Relaxed structures from a DFT study of Ir(acac)3 adsorbed on Ir(111) precovered with 1.9 acac per nm²

They can include metastable forms and reference structures, such as a clean host or a free molecule. Learned potentials proposed many of the starting structures, and made any amorphous part.

A slab (C30H42Ir151O12), relaxed in rev-vdW-DF2 with the first 100 atoms held:
235
Lattice="13.643 0 0 -6.8215 11.8152 0 0 0 35" pbc="T T F"
Ir 1.364 0.788 6
Ir 4.093 0.788 6
Ir 6.821 0.788 6
Ir 9.55 0.788 6
Ir 12.279 0.788 6
Ir 0 3.151 6
Ir 2.729 3.151 6
Ir 5.457 3.151 6
Ir 8.186 3.151 6
Ir 10.914 3.151 6
Ir -1.364 5.514 6
Ir 1.364 5.514 6
Ir 4.093 5.514 6
Ir 6.822 5.514 6
Ir 9.55 5.514 6
Ir -2.729 7.877 6
Ir 0 7.877 6
Ir 2.729 7.877 6
Ir 5.457 7.877 6
Ir 8.186 7.877 6
Ir -4.093 10.24 6
Ir -1.364 10.24 6
Ir 1.364 10.24 6
Ir 4.093 10.24 6
Ir 6.822 10.24 6
Ir 0 0 8.228
Ir 2.729 0 8.228
Ir 5.457 0 8.228
Ir 8.186 0 8.228
Ir 10.914 0 8.228
Ir -1.364 2.363 8.228
Ir 1.364 2.363 8.228
Ir 4.093 2.363 8.228
Ir 6.822 2.363 8.228
Ir 9.55 2.363 8.228
Ir -2.729 4.726 8.228
Ir 0 4.726 8.228
Ir 2.729 4.726 8.228
Ir 5.457 4.726 8.228
Ir 8.186 4.726 8.228
Ir -4.093 7.089 8.228
Ir -1.364 7.089 8.228
Ir 1.364 7.089 8.228
Ir 4.093 7.089 8.228
Ir 6.821 7.089 8.228
Ir -5.457 9.452 8.228
Ir -2.729 9.452 8.228
Ir 0 9.452 8.228
Ir 2.729 9.452 8.228
Ir 5.457 9.452 8.228
Ir 0 1.575 10.456
Ir 2.729 1.575 10.456
Ir 5.457 1.575 10.456
Ir 8.186 1.575 10.456
Ir 10.914 1.575 10.456
Ir -1.364 3.938 10.456
Ir 1.364 3.938 10.456
Ir 4.093 3.938 10.456
Ir 6.822 3.938 10.456
Ir 9.55 3.938 10.456
Ir -2.729 6.301 10.456
Ir 0 6.301 10.456
Ir 2.729 6.301 10.456
Ir 5.457 6.301 10.456
Ir 8.186 6.301 10.456
Ir -4.093 8.665 10.456
Ir -1.364 8.665 10.456
Ir 1.364 8.665 10.456
Ir 4.093 8.665 10.456
Ir 6.821 8.665 10.456
Ir -5.457 11.027 10.456
Ir -2.729 11.027 10.456
Ir 0 11.027 10.456
Ir 2.729 11.027 10.456
Ir 5.457 11.027 10.456
Ir 1.364 0.788 12.684
Ir 4.093 0.788 12.684
Ir 6.821 0.788 12.684
Ir 9.55 0.788 12.684
Ir 12.279 0.788 12.684
Ir 0 3.151 12.684
Ir 2.729 3.151 12.684
Ir 5.457 3.151 12.684
Ir 8.186 3.151 12.684
Ir 10.914 3.151 12.684
Ir -1.364 5.514 12.684
Ir 1.364 5.514 12.684
Ir 4.093 5.514 12.684
Ir 6.822 5.514 12.684
Ir 9.55 5.514 12.684
Ir -2.729 7.877 12.684
Ir 0 7.877 12.684
Ir 2.729 7.877 12.684
Ir 5.457 7.877 12.684
Ir 8.186 7.877 12.684
Ir -4.093 10.24 12.684
Ir -1.364 10.24 12.684
Ir 1.364 10.24 12.684
Ir 4.093 10.24 12.684
Ir 6.822 10.24 12.684
Ir 5.465 -0.001 14.904
Ir -1.361 2.36 14.891
Ir 1.373 2.363 14.895
Ir 4.107 2.356 14.9
Ir 6.82 2.358 14.905
Ir 9.539 2.357 14.895
Ir -2.73 4.726 14.891
Ir 0.01 4.728 14.884
Ir 2.74 4.738 14.894
Ir 5.473 4.734 14.941
Ir 8.173 4.726 14.94
Ir -1.36 7.093 14.881
Ir 1.38 7.101 14.91
Ir 4.092 7.1 14.911
Ir 6.811 7.084 14.949
Ir 9.532 7.089 14.913
Ir -2.74 9.445 14.891
Ir 2.729 9.447 14.923
Ir 5.456 9.439 14.936
Ir 8.175 9.438 14.906
Ir 0.009 9.459 14.942
Ir -6.808 11.8 14.929
Ir -4.107 11.802 14.902
Ir 1.353 11.814 14.916
Ir 4.097 11.81 14.879
Ir -2.723 11.031 17.043
Ir -0.007 1.603 17.087
Ir 2.724 1.591 17.065
Ir 10.928 1.582 17.076
Ir -1.347 3.943 17.079
Ir 1.362 3.938 17.08
Ir 4.07 3.902 17.053
Ir 6.847 3.939 17.11
Ir 9.613 3.937 17.057
Ir -2.699 6.304 17.067
Ir 0.001 6.279 17.067
Ir 5.443 6.279 17.107
Ir 8.231 6.298 17.125
Ir -1.395 8.642 17.059
Ir 1.335 8.638 17.12
Ir 0.011 11.022 17.124
Ir -5.442 11.066 17.128
Ir 2.76 11.076 17.068
Ir 5.446 11.053 17.075
Ir 5.437 1.554 17.171
Ir 8.205 1.595 17.193
Ir 2.748 6.276 17.197
Ir -4.076 8.696 17.194
Ir 4.066 8.714 17.178
Ir 6.819 8.662 17.155
O 7.248 3.571 19.047
C 7.472 2.217 19.134
O 4.953 6.163 19.064
C 3.653 6.618 19.14
C -4.804 9.294 19.137
O -5.003 10.656 19.069
C 6.057 1.531 19.207
O 8.062 6.306 19.203
C 3.722 8.191 19.214
C 7.423 8.61 19.199
O 1.393 8.726 19.208
O -0.176 11.028 19.219
H -0.386 6.279 19.64
C 6.15 0.207 19.817
H 5.411 2.196 19.801
H 2.771 2.709 19.799
C 7.539 7.279 19.806
H 4.598 8.461 19.828
C 2.495 8.711 19.817
H 6.771 9.262 19.805
H 5.476 11.343 19.802
H 0.738 0.449 20.116
H 9.397 2.434 20.09
H 2.924 4.83 20.092
H -2.082 6.241 20.105
H -2.864 9.455 20.053
H 8.643 0.831 20.335
H 2.957 1.026 20.297
C 8.445 1.911 20.261
C 2.913 5.913 20.264
H 1.867 6.239 20.345
C -3.831 8.974 20.26
H -3.664 7.894 20.364
C -1.086 6.544 20.461
H 10.854 0.27 20.555
H -1.038 7.632 20.598
C 2.739 2.035 20.675
C 5.063 11.752 20.739
C 0.402 1.183 20.848
H 8.026 2.27 21.22
H 3.42 6.107 21.229
C 7.136 7.049 21.229
C 2.472 9.167 21.243
H -4.227 9.375 21.213
C -1.106 11.797 21.233
C 12.714 1.073 21.266
C 1.375 2.089 21.297
H 6.035 7.013 21.262
H 3.013 10.123 21.318
H -2.207 11.75 21.262
H 3.502 2.367 21.393
H 5.044 10.95 21.497
H 7.529 6.088 21.585
H 1.438 9.315 21.579
H -0.706 10.848 21.611
O -1.063 4.539 21.659
C -0.714 5.775 21.69
H 6.019 0.819 21.878
H 7.47 7.876 21.872
H 2.99 8.447 21.895
O 12.103 1.829 22.111
O 1.227 2.991 22.205
H 0.177 7.482 22.582
C -0.008 6.417 22.724
Ir -0.546 3.262 23.113
C 0.491 5.854 23.907
O 11.336 3.679 23.992
O 0.394 4.622 24.264
O 0.023 1.873 24.454
H 1.302 7.76 24.559
H 8.839 3.338 24.715
C 1.234 6.718 24.893
C 10.934 3.049 25.036
H 2.248 6.316 25.04
C -0.74 1.519 25.426
C 9.574 3.48 25.52
C 11.633 2.041 25.722
H 6.882 11.364 25.686
H 9.59 4.554 25.757
H 0.729 6.685 25.869
C -0.154 0.439 26.297
H 9.253 2.921 26.406
H 11.132 1.617 26.591
H 0.805 0.783 26.712
H 12.82 0.16 27.118

A slab (C30H42Ir151O12), relaxed in rev-vdW-DF2 with the first 100 atoms held:
235
Lattice="13.643 0 0 -6.8215 11.8152 0 0 0 35" pbc="T T F"
Ir 1.364 0.788 6
Ir 4.093 0.788 6
Ir 6.821 0.788 6
Ir 9.55 0.788 6
Ir 12.279 0.788 6
Ir 0 3.151 6
Ir 2.729 3.151 6
Ir 5.457 3.151 6
Ir 8.186 3.151 6
Ir 10.914 3.151 6
Ir -1.364 5.514 6
Ir 1.364 5.514 6
Ir 4.093 5.514 6
Ir 6.822 5.514 6
Ir 9.55 5.514 6
Ir -2.729 7.877 6
Ir 0 7.877 6
Ir 2.729 7.877 6
Ir 5.457 7.877 6
Ir 8.186 7.877 6
Ir -4.093 10.24 6
Ir -1.364 10.24 6
Ir 1.364 10.24 6
Ir 4.093 10.24 6
Ir 6.822 10.24 6
Ir 0 0 8.228
Ir 2.729 0 8.228
Ir 5.457 0 8.228
Ir 8.186 0 8.228
Ir 10.914 0 8.228
Ir -1.364 2.363 8.228
Ir 1.364 2.363 8.228
Ir 4.093 2.363 8.228
Ir 6.822 2.363 8.228
Ir 9.55 2.363 8.228
Ir -2.729 4.726 8.228
Ir 0 4.726 8.228
Ir 2.729 4.726 8.228
Ir 5.457 4.726 8.228
Ir 8.186 4.726 8.228
Ir -4.093 7.089 8.228
Ir -1.364 7.089 8.228
Ir 1.364 7.089 8.228
Ir 4.093 7.089 8.228
Ir 6.821 7.089 8.228
Ir -5.457 9.452 8.228
Ir -2.729 9.452 8.228
Ir 0 9.452 8.228
Ir 2.729 9.452 8.228
Ir 5.457 9.452 8.228
Ir 0 1.575 10.456
Ir 2.729 1.575 10.456
Ir 5.457 1.575 10.456
Ir 8.186 1.575 10.456
Ir 10.914 1.575 10.456
Ir -1.364 3.938 10.456
Ir 1.364 3.938 10.456
Ir 4.093 3.938 10.456
Ir 6.822 3.938 10.456
Ir 9.55 3.938 10.456
Ir -2.729 6.301 10.456
Ir 0 6.301 10.456
Ir 2.729 6.301 10.456
Ir 5.457 6.301 10.456
Ir 8.186 6.301 10.456
Ir -4.093 8.665 10.456
Ir -1.364 8.665 10.456
Ir 1.364 8.665 10.456
Ir 4.093 8.665 10.456
Ir 6.821 8.665 10.456
Ir -5.457 11.027 10.456
Ir -2.729 11.027 10.456
Ir 0 11.027 10.456
Ir 2.729 11.027 10.456
Ir 5.457 11.027 10.456
Ir 1.364 0.788 12.684
Ir 4.093 0.788 12.684
Ir 6.821 0.788 12.684
Ir 9.55 0.788 12.684
Ir 12.279 0.788 12.684
Ir 0 3.151 12.684
Ir 2.729 3.151 12.684
Ir 5.457 3.151 12.684
Ir 8.186 3.151 12.684
Ir 10.914 3.151 12.684
Ir -1.364 5.514 12.684
Ir 1.364 5.514 12.684
Ir 4.093 5.514 12.684
Ir 6.822 5.514 12.684
Ir 9.55 5.514 12.684
Ir -2.729 7.877 12.684
Ir 0 7.877 12.684
Ir 2.729 7.877 12.684
Ir 5.457 7.877 12.684
Ir 8.186 7.877 12.684
Ir -4.093 10.24 12.684
Ir -1.364 10.24 12.684
Ir 1.364 10.24 12.684
Ir 4.093 10.24 12.684
Ir 6.822 10.24 12.684
Ir 5.449 0.013 14.918
Ir 4.092 2.361 14.908
Ir 6.81 2.359 14.9
Ir 9.569 2.354 14.894
Ir -0.026 4.717 14.902
Ir 2.716 4.724 14.895
Ir 5.451 4.711 14.927
Ir 8.158 4.708 14.948
Ir 10.903 4.722 14.899
Ir -4.083 7.071 14.931
Ir -1.378 7.092 14.892
Ir 1.354 7.097 14.877
Ir 4.105 7.088 14.896
Ir 6.848 7.068 14.926
Ir 5.466 9.447 14.884
Ir -5.444 9.456 14.9
Ir -2.728 9.455 14.897
Ir -0.012 9.452 14.896
Ir 2.73 9.464 14.877
Ir 1.382 11.808 14.887
Ir 4.105 11.81 14.9
Ir 2.744 0.009 14.964
Ir 1.347 2.345 14.956
Ir 12.272 2.356 14.95
Ir -6.786 11.807 14.953
Ir 8.19 1.572 17.024
Ir 6.812 8.665 17.045
Ir 0.059 11.038 17.046
Ir -0.011 1.578 17.149
Ir 10.866 1.594 17.101
Ir 6.777 3.948 17.148
Ir 9.53 3.915 17.094
Ir 1.308 3.988 17.062
Ir 4.037 4.03 17.078
Ir -2.669 6.346 17.076
Ir 2.705 6.345 17.06
Ir 5.444 6.337 17.099
Ir 8.179 6.292 17.148
Ir 0.029 6.352 17.056
Ir -4.1 8.658 17.097
Ir 1.37 8.685 17.076
Ir 4.067 8.654 17.051
Ir 5.471 10.981 17.092
Ir -2.656 11.052 17.09
Ir 2.747 1.692 17.207
Ir -1.397 3.992 17.213
Ir -1.367 8.69 17.182
Ir -5.426 11.009 17.152
Ir 2.767 11.013 17.213
Ir 5.505 1.562 17.263
O -2.297 6.021 19.048
O 10.389 1.186 19.082
O 3.638 3.785 19.125
C 9.941 4.11 19.132
C -2.238 4.636 19.134
C -3.656 8.802 19.134
C -2.17 9.264 19.122
O -2.194 10.649 19.051
C 5.074 11.159 19.123
C 3.589 11.615 19.129
O -0.303 1.284 19.234
C 3.37 2.37 19.176
C 4.641 1.624 19.26
C 5.994 2.133 19.298
O 8.408 6.001 19.259
H 6.518 8.617 19.27
O -5.2 10.69 19.288
O 6.32 3.499 19.354
H 9.887 3.137 19.646
O 5.451 6.162 19.636
H -3.739 7.829 19.644
H 5.144 10.199 19.644
H 4.539 0.619 19.67
H 8.027 1.5 19.684
C 12.724 0.363 19.811
C 9.08 5.105 19.821
C -4.483 9.823 19.842
H 1.389 2.65 19.922
H 6.766 0.254 19.988
C 7.006 1.324 20.059
H -0.303 4.548 20.082
H -0.252 9.166 20.093
H 2.043 1.017 20.194
C 2.289 2.087 20.192
H -1.236 7.673 20.244
C -1.268 8.771 20.24
H 1.715 11.212 20.165
H -1.316 3.101 20.35
C -1.328 4.193 20.266
C 6.367 8.223 20.309
H 2.915 9.914 20.253
C 2.783 11.005 20.267
C 5.253 7.24 20.352
H 7.294 7.682 20.548
Ir 4.932 4.447 20.564
H 6.215 9.056 21.006
H 6.979 1.634 21.122
H 2.609 2.395 21.197
H -1.668 4.625 21.227
C 4.13 7.459 21.154
H -1.641 9.126 21.221
H 3.126 11.403 21.242
C 12.758 0.392 21.316
C 9.067 5.088 21.318
H 1.114 6.855 21.344
C -4.417 9.878 21.345
H 3.985 8.478 21.514
O 3.385 5.232 21.594
C 3.192 6.506 21.593
H -3.486 10.407 21.613
H -0.011 0.949 21.676
H 11.846 0.91 21.661
O 4.642 2.771 21.668
H 8.665 4.122 21.664
H 10.099 5.168 21.692
H 8.449 5.902 21.71
H 5.917 11.193 21.739
H -4.363 8.87 21.781
H -5.265 10.437 21.759
O 6.116 5.256 22.003
C 1.867 6.944 22.146
H 1.886 7.992 22.472
H 5.12 0.493 22.903
C 5.018 2.63 22.887
H 1.558 6.291 22.973
C 6.215 4.8 23.199
H 3.548 1.152 23.386
C 4.635 1.298 23.478
C 5.724 3.567 23.652
H 6.769 6.747 23.901
H 8.052 5.527 24.055
C 6.968 5.696 24.15
H 4.927 1.213 24.531
H 5.918 3.31 24.693
H 6.685 5.503 25.192

A slab (C30H42Ir151O12), relaxed in rev-vdW-DF2 with the first 100 atoms held:
235
Lattice="13.643 0 0 -6.8215 11.8152 0 0 0 35" pbc="T T F"
Ir 1.364 0.788 6
Ir 4.093 0.788 6
Ir 6.821 0.788 6
Ir 9.55 0.788 6
Ir 12.279 0.788 6
Ir 0 3.151 6
Ir 2.729 3.151 6
Ir 5.457 3.151 6
Ir 8.186 3.151 6
Ir 10.914 3.151 6
Ir -1.364 5.514 6
Ir 1.364 5.514 6
Ir 4.093 5.514 6
Ir 6.822 5.514 6
Ir 9.55 5.514 6
Ir -2.729 7.877 6
Ir 0 7.877 6
Ir 2.729 7.877 6
Ir 5.457 7.877 6
Ir 8.186 7.877 6
Ir -4.093 10.24 6
Ir -1.364 10.24 6
Ir 1.364 10.24 6
Ir 4.093 10.24 6
Ir 6.822 10.24 6
Ir 0 0 8.228
Ir 2.729 0 8.228
Ir 5.457 0 8.228
Ir 8.186 0 8.228
Ir 10.914 0 8.228
Ir -1.364 2.363 8.228
Ir 1.364 2.363 8.228
Ir 4.093 2.363 8.228
Ir 6.822 2.363 8.228
Ir 9.55 2.363 8.228
Ir -2.729 4.726 8.228
Ir 0 4.726 8.228
Ir 2.729 4.726 8.228
Ir 5.457 4.726 8.228
Ir 8.186 4.726 8.228
Ir -4.093 7.089 8.228
Ir -1.364 7.089 8.228
Ir 1.364 7.089 8.228
Ir 4.093 7.089 8.228
Ir 6.821 7.089 8.228
Ir -5.457 9.452 8.228
Ir -2.729 9.452 8.228
Ir 0 9.452 8.228
Ir 2.729 9.452 8.228
Ir 5.457 9.452 8.228
Ir 0 1.575 10.456
Ir 2.729 1.575 10.456
Ir 5.457 1.575 10.456
Ir 8.186 1.575 10.456
Ir 10.914 1.575 10.456
Ir -1.364 3.938 10.456
Ir 1.364 3.938 10.456
Ir 4.093 3.938 10.456
Ir 6.822 3.938 10.456
Ir 9.55 3.938 10.456
Ir -2.729 6.301 10.456
Ir 0 6.301 10.456
Ir 2.729 6.301 10.456
Ir 5.457 6.301 10.456
Ir 8.186 6.301 10.456
Ir -4.093 8.665 10.456
Ir -1.364 8.665 10.456
Ir 1.364 8.665 10.456
Ir 4.093 8.665 10.456
Ir 6.821 8.665 10.456
Ir -5.457 11.027 10.456
Ir -2.729 11.027 10.456
Ir 0 11.027 10.456
Ir 2.729 11.027 10.456
Ir 5.457 11.027 10.456
Ir 1.364 0.788 12.684
Ir 4.093 0.788 12.684
Ir 6.821 0.788 12.684
Ir 9.55 0.788 12.684
Ir 12.279 0.788 12.684
Ir 0 3.151 12.684
Ir 2.729 3.151 12.684
Ir 5.457 3.151 12.684
Ir 8.186 3.151 12.684
Ir 10.914 3.151 12.684
Ir -1.364 5.514 12.684
Ir 1.364 5.514 12.684
Ir 4.093 5.514 12.684
Ir 6.822 5.514 12.684
Ir 9.55 5.514 12.684
Ir -2.729 7.877 12.684
Ir 0 7.877 12.684
Ir 2.729 7.877 12.684
Ir 5.457 7.877 12.684
Ir 8.186 7.877 12.684
Ir -4.093 10.24 12.684
Ir -1.364 10.24 12.684
Ir 1.364 10.24 12.684
Ir 4.093 10.24 12.684
Ir 6.822 10.24 12.684
Ir 5.46 0.005 14.914
Ir 8.179 0.001 14.935
Ir -1.359 2.362 14.884
Ir 1.371 2.365 14.894
Ir 4.102 2.357 14.897
Ir 6.817 2.355 14.905
Ir 9.539 2.356 14.907
Ir -2.724 4.731 14.887
Ir 0.007 4.729 14.887
Ir 2.731 4.741 14.896
Ir 5.455 4.741 14.902
Ir 8.187 4.737 14.923
Ir -1.361 7.093 14.885
Ir 1.375 7.102 14.916
Ir 4.088 7.102 14.909
Ir 6.811 7.082 14.946
Ir 9.532 7.091 14.917
Ir -2.742 9.444 14.892
Ir 2.731 9.443 14.914
Ir 5.46 9.438 14.935
Ir 8.177 9.437 14.908
Ir 0.01 9.46 14.943
Ir -6.805 11.798 14.928
Ir -4.109 11.802 14.904
Ir 4.103 11.806 14.88
Ir -2.731 11.026 17.042
Ir -0.006 1.603 17.081
Ir 2.724 1.593 17.066
Ir 8.229 1.576 17.12
Ir 10.944 1.582 17.069
Ir -1.36 3.943 17.081
Ir 1.356 3.939 17.081
Ir 4.079 3.905 17.051
Ir 6.827 3.935 17.051
Ir 9.586 3.933 17.061
Ir -2.705 6.302 17.073
Ir -0.002 6.277 17.071
Ir 5.451 6.251 17.106
Ir 8.219 6.277 17.138
Ir -1.396 8.646 17.062
Ir 1.337 8.642 17.132
Ir 6.819 8.655 17.147
Ir 0.001 11.021 17.131
Ir 2.772 11.047 17.062
Ir 5.448 11.049 17.076
Ir -5.445 11.069 17.135
Ir 5.445 1.581 17.185
Ir 2.75 6.274 17.198
Ir -4.084 8.694 17.2
Ir 4.075 8.697 17.169
O 4.951 6.121 19.072
C 3.655 6.601 19.137
C -4.825 9.299 19.14
O -5.023 10.661 19.082
O 8.034 6.314 19.236
C 3.762 8.164 19.209
C 7.398 8.619 19.19
O 1.452 8.784 19.227
O -0.247 11.035 19.247
C 5.678 1.465 19.319
O 8.058 1.855 19.251
C 6.902 2.276 19.576
H -0.282 6.476 19.667
C 5.912 0.098 19.845
H 4.821 1.927 19.824
H 2.366 2.483 19.846
C 7.515 7.303 19.821
H 4.655 8.415 19.804
C 2.57 8.759 19.808
H 6.744 9.283 19.781
H 10.534 1.497 19.88
H -2.881 9.412 20.05
H -0.056 0.717 20.104
H 2.889 4.824 20.088
H -1.974 6.574 20.129
H 4.543 11.763 20.119
H 5.905 4.092 20.179
C 2.901 5.909 20.261
H 1.863 6.255 20.341
C -3.859 8.963 20.264
H 2.299 0.798 20.389
C 6.792 3.493 20.443
H 7.699 4.104 20.355
H -3.72 7.88 20.375
C -0.962 6.818 20.477
C 10.991 0.838 20.643
H -0.833 7.904 20.572
C 2.237 1.839 20.739
C -0.229 1.44 20.904
H 3.409 6.098 21.228
C 2.622 9.278 21.212
H -4.242 9.378 21.217
H -2.512 11.627 21.218
C -1.411 11.591 21.221
C 12.087 1.587 21.34
H 6.048 6.858 21.271
C 7.122 7.112 21.255
H 3.475 9.964 21.324
H 10.194 0.575 21.353
C 0.904 2.126 21.368
H 3.04 2.071 21.453
H 6.677 3.164 21.494
H 1.689 9.794 21.472
H -1.08 10.593 21.533
C -0.648 6.067 21.732
H 7.682 6.282 21.705
O -1.128 4.876 21.756
H 7.266 8.034 21.835
H 5.752 0.535 21.942
H 2.79 8.436 21.904
O 11.675 2.348 22.295
O 0.935 3.026 22.291
H 0.429 7.7 22.553
C 0.145 6.663 22.732
Ir -0.732 3.606 23.25
C 0.628 6.081 23.913
O -2.363 4.329 24.185
O 0.426 4.873 24.31
H 1.623 7.922 24.495
O -0.308 2.21 24.637
C 1.491 6.891 24.845
H 2.478 6.413 24.942
H 8.839 4.485 25.093
C 10.872 3.845 25.303
C -1.041 2.047 25.679
C 9.641 4.524 25.846
H 1.041 6.906 25.849
C 11.456 2.787 26.018
H 9.859 5.587 26.031
H 6.299 11.813 26.028
C 13.074 0.943 26.589
H 9.289 4.063 26.775
H 0.452 1.164 26.934
H 10.963 2.508 26.948
H 12.42 0.815 27.459

A slab (C30H42Ir151O12), relaxed in rev-vdW-DF2 with the first 100 atoms held:
235
Lattice="13.643 0 0 -6.8215 11.8152 0 0 0 35" pbc="T T F"
Ir 1.364 0.788 6
Ir 4.093 0.788 6
Ir 6.821 0.788 6
Ir 9.55 0.788 6
Ir 12.279 0.788 6
Ir 0 3.151 6
Ir 2.729 3.151 6
Ir 5.457 3.151 6
Ir 8.186 3.151 6
Ir 10.914 3.151 6
Ir -1.364 5.514 6
Ir 1.364 5.514 6
Ir 4.093 5.514 6
Ir 6.822 5.514 6
Ir 9.55 5.514 6
Ir -2.729 7.877 6
Ir 0 7.877 6
Ir 2.729 7.877 6
Ir 5.457 7.877 6
Ir 8.186 7.877 6
Ir -4.093 10.24 6
Ir -1.364 10.24 6
Ir 1.364 10.24 6
Ir 4.093 10.24 6
Ir 6.822 10.24 6
Ir 0 0 8.228
Ir 2.729 0 8.228
Ir 5.457 0 8.228
Ir 8.186 0 8.228
Ir 10.914 0 8.228
Ir -1.364 2.363 8.228
Ir 1.364 2.363 8.228
Ir 4.093 2.363 8.228
Ir 6.822 2.363 8.228
Ir 9.55 2.363 8.228
Ir -2.729 4.726 8.228
Ir 0 4.726 8.228
Ir 2.729 4.726 8.228
Ir 5.457 4.726 8.228
Ir 8.186 4.726 8.228
Ir -4.093 7.089 8.228
Ir -1.364 7.089 8.228
Ir 1.364 7.089 8.228
Ir 4.093 7.089 8.228
Ir 6.821 7.089 8.228
Ir -5.457 9.452 8.228
Ir -2.729 9.452 8.228
Ir 0 9.452 8.228
Ir 2.729 9.452 8.228
Ir 5.457 9.452 8.228
Ir 0 1.575 10.456
Ir 2.729 1.575 10.456
Ir 5.457 1.575 10.456
Ir 8.186 1.575 10.456
Ir 10.914 1.575 10.456
Ir -1.364 3.938 10.456
Ir 1.364 3.938 10.456
Ir 4.093 3.938 10.456
Ir 6.822 3.938 10.456
Ir 9.55 3.938 10.456
Ir -2.729 6.301 10.456
Ir 0 6.301 10.456
Ir 2.729 6.301 10.456
Ir 5.457 6.301 10.456
Ir 8.186 6.301 10.456
Ir -4.093 8.665 10.456
Ir -1.364 8.665 10.456
Ir 1.364 8.665 10.456
Ir 4.093 8.665 10.456
Ir 6.821 8.665 10.456
Ir -5.457 11.027 10.456
Ir -2.729 11.027 10.456
Ir 0 11.027 10.456
Ir 2.729 11.027 10.456
Ir 5.457 11.027 10.456
Ir 1.364 0.788 12.684
Ir 4.093 0.788 12.684
Ir 6.821 0.788 12.684
Ir 9.55 0.788 12.684
Ir 12.279 0.788 12.684
Ir 0 3.151 12.684
Ir 2.729 3.151 12.684
Ir 5.457 3.151 12.684
Ir 8.186 3.151 12.684
Ir 10.914 3.151 12.684
Ir -1.364 5.514 12.684
Ir 1.364 5.514 12.684
Ir 4.093 5.514 12.684
Ir 6.822 5.514 12.684
Ir 9.55 5.514 12.684
Ir -2.729 7.877 12.684
Ir 0 7.877 12.684
Ir 2.729 7.877 12.684
Ir 5.457 7.877 12.684
Ir 8.186 7.877 12.684
Ir -4.093 10.24 12.684
Ir -1.364 10.24 12.684
Ir 1.364 10.24 12.684
Ir 4.093 10.24 12.684
Ir 6.822 10.24 12.684
Ir 5.465 -0.001 14.904
Ir 8.175 -0.001 14.917
Ir -1.361 2.36 14.891
Ir 1.373 2.363 14.895
Ir 4.106 2.355 14.899
Ir 6.82 2.357 14.905
Ir 9.538 2.357 14.895
Ir -2.73 4.727 14.892
Ir 0.009 4.729 14.885
Ir 2.74 4.737 14.894
Ir 5.473 4.733 14.939
Ir 8.174 4.726 14.94
Ir -1.36 7.093 14.881
Ir 1.379 7.103 14.912
Ir 4.092 7.099 14.909
Ir 6.812 7.083 14.948
Ir 9.533 7.09 14.914
Ir -2.74 9.445 14.891
Ir 2.73 9.447 14.923
Ir 5.457 9.439 14.935
Ir 8.176 9.438 14.907
Ir 0.01 9.459 14.944
Ir -6.808 11.8 14.928
Ir -4.107 11.801 14.903
Ir 4.097 11.81 14.88
Ir -2.723 11.03 17.043
Ir -0.009 1.602 17.086
Ir 2.723 1.591 17.066
Ir 10.927 1.582 17.076
Ir -1.348 3.944 17.08
Ir 1.36 3.937 17.08
Ir 4.07 3.901 17.052
Ir 6.846 3.939 17.107
Ir 9.613 3.936 17.057
Ir -2.7 6.304 17.068
Ir 0.001 6.279 17.068
Ir 5.445 6.276 17.102
Ir 8.231 6.298 17.124
Ir -1.395 8.642 17.06
Ir 1.337 8.639 17.127
Ir 0.011 11.021 17.125
Ir -5.444 11.067 17.129
Ir 2.76 11.075 17.068
Ir 5.446 11.052 17.072
Ir 5.435 1.553 17.169
Ir 8.204 1.596 17.198
Ir 2.748 6.274 17.191
Ir -4.078 8.7 17.2
Ir 4.069 8.71 17.176
Ir 6.819 8.66 17.153
O 7.229 3.574 19.046
C 7.457 2.222 19.137
O 4.954 6.137 19.057
C 3.655 6.598 19.132
C -4.818 9.302 19.142
O -5.029 10.663 19.075
C 6.045 1.531 19.207
O 8.063 6.307 19.202
C 3.741 8.168 19.211
C 7.415 8.609 19.199
O 1.423 8.751 19.22
O -0.18 11.029 19.22
H -0.345 6.408 19.631
C 6.139 0.206 19.816
H 11.162 0.631 19.789
H 5.393 2.193 19.799
H 2.698 2.592 19.782
C 7.534 7.277 19.805
H 4.626 8.424 19.814
C 2.532 8.719 19.819
H 6.757 9.258 19.802
H 9.368 2.466 20.109
H 2.925 4.806 20.073
H -2.039 6.394 20.102
H -2.881 9.473 20.064
H 0.539 0.459 20.164
C 2.91 5.889 20.25
H 8.646 0.848 20.336
H 2.801 0.913 20.324
C 8.426 1.923 20.268
H 1.864 6.211 20.324
C -3.848 8.991 20.27
H -3.679 7.912 20.381
H 5.31 11.11 20.424
C -1.039 6.688 20.453
H -0.976 7.776 20.581
C 11.613 0.222 20.712
C 2.637 1.942 20.675
C 0.255 1.225 20.886
H 7.993 2.268 21.226
H 3.412 6.08 21.219
C 7.131 7.045 21.227
H -4.249 9.395 21.219
C -1.125 11.795 21.229
C 12.56 1.224 21.302
C 1.283 2.085 21.305
H 6.029 7.053 21.272
C 2.533 9.147 21.255
H -2.227 11.796 21.258
H 10.804 0.013 21.423
H 3.42 2.256 21.38
H 3.463 9.673 21.504
H 1.662 9.779 21.472
H 7.49 6.066 21.57
H -0.764 10.826 21.596
O -1.025 4.687 21.652
C -0.672 5.921 21.683
H 6.035 0.797 21.883
H 7.502 7.851 21.878
H 2.486 8.243 21.888
O 12.017 2.026 22.151
O 1.195 3.021 22.186
H 0.203 7.629 22.59
C 0.033 6.561 22.722
Ir -0.543 3.412 23.119
C 0.549 5.988 23.893
O -2.264 3.94 24.017
O 0.464 4.751 24.238
O -0.025 2.019 24.476
H 1.346 7.894 24.563
H 8.889 3.788 24.77
C 1.301 6.845 24.878
H 2.323 6.457 24.998
C 10.961 3.349 25.078
C -0.791 1.723 25.464
C 9.635 3.862 25.576
H 6.794 11.556 25.743
C 11.615 2.315 25.769
H 9.726 4.928 25.835
H 0.816 6.786 25.864
C -0.246 0.632 26.349
H 9.279 3.308 26.453
H 11.105 1.931 26.651
H 0.706 0.962 26.792
H 12.702 0.365 27.153
